Relaxed structures from a DFT study of the aqueous cleavage of the Ge-H bond of Ge(SiH3)2(OH)-H (a cluster model of SiGe) by HF; 3 further explicit waters

They can include metastable forms and fragments. Learned potentials proposed many of the starting structures.

The reactants' complex (1 F, 1 Ge, 15 H, 4 O and 2 Si atoms, singlet), relaxed in B3LYP-D4 in a continuum of water:
23
pbc="F F F"
O 1.05 -0.418 1.191
Ge 1.575 1.082 0.208
Si 3.278 0.284 -1.281
Si -0.395 1.972 -0.835
H 2.125 1.996 1.319
F -0.528 -0.137 2.942
O 0.111 -2.251 -0.494
O -2.505 -1.54 -0.619
O -2.892 0.011 1.604
H 0.184 -0.255 2.163
H 2.69 -0.738 -2.184
H 3.794 1.419 -2.089
H 4.388 -0.323 -0.505
H -0.021 3.181 -1.612
H -1.402 2.337 0.193
H -0.968 0.956 -1.752
H -2.056 -0.007 2.122
H 0.502 -2.077 -1.365
H 0.708 -1.138 0.584
H -2.673 -0.98 0.181
H -0.85 -2.021 -0.588
H -3.11 -2.292 -0.533
H -3.004 0.94 1.35

The products' complex (1 F, 1 Ge, 15 H, 4 O and 2 Si atoms, singlet), relaxed in B3LYP-D4 in a continuum of water:
23
pbc="F F F"
O -0.254 -1.082 -1.32
Ge -1 0.542 -1.032
Si 0.661 2.148 -0.349
Si -3.109 0.08 0.023
H -1.785 2.528 1.923
F -1.447 1.063 -2.719
O 2.443 -1.001 -1.604
O 0.138 -2.365 1.12
O 2.682 -1.308 1.108
H 0.719 -1.025 -1.521
H 0.016 3.477 -0.227
H 1.224 1.721 0.953
H 1.722 2.184 -1.386
H -3.833 -0.896 -0.828
H -2.851 -0.497 1.364
H -3.883 1.338 0.14
H 1.79 -1.718 1.225
H 2.816 -0.151 -1.883
H 2.648 -1.074 -0.638
H -0.093 -1.961 0.249
H -0.471 -1.952 1.751
H 3.313 -1.99 1.387
H -1.444 1.939 2.264

An intermediate (1 F, 1 Ge, 15 H, 4 O and 2 Si atoms, singlet), relaxed in B3LYP-D4 in a continuum of water:
23
pbc="F F F"
O 2.291 -0.152 0.144
Ge 0.188 0.981 -0.595
Si 1.723 2.398 -1.759
Si -0.352 -1.169 -1.501
H 0.131 1.151 0.929
F -1.46 1.858 -0.945
O -1.513 -1.145 2.304
O 1.211 -1.529 2.203
O -3.125 0.376 0.633
H 2.747 -0.747 -0.471
H 2.611 1.563 -2.606
H 0.983 3.354 -2.622
H 2.55 3.158 -0.787
H -1.622 -1.083 -2.266
H -0.497 -2.177 -0.423
H 0.737 -1.593 -2.417
H -2.635 0.973 0.027
H 0.234 -1.372 2.197
H -1.779 -0.854 3.189
H 1.31 -2.491 2.139
H 1.971 -0.723 0.892
H -3.659 -0.186 0.052
H -2.045 -0.59 1.684
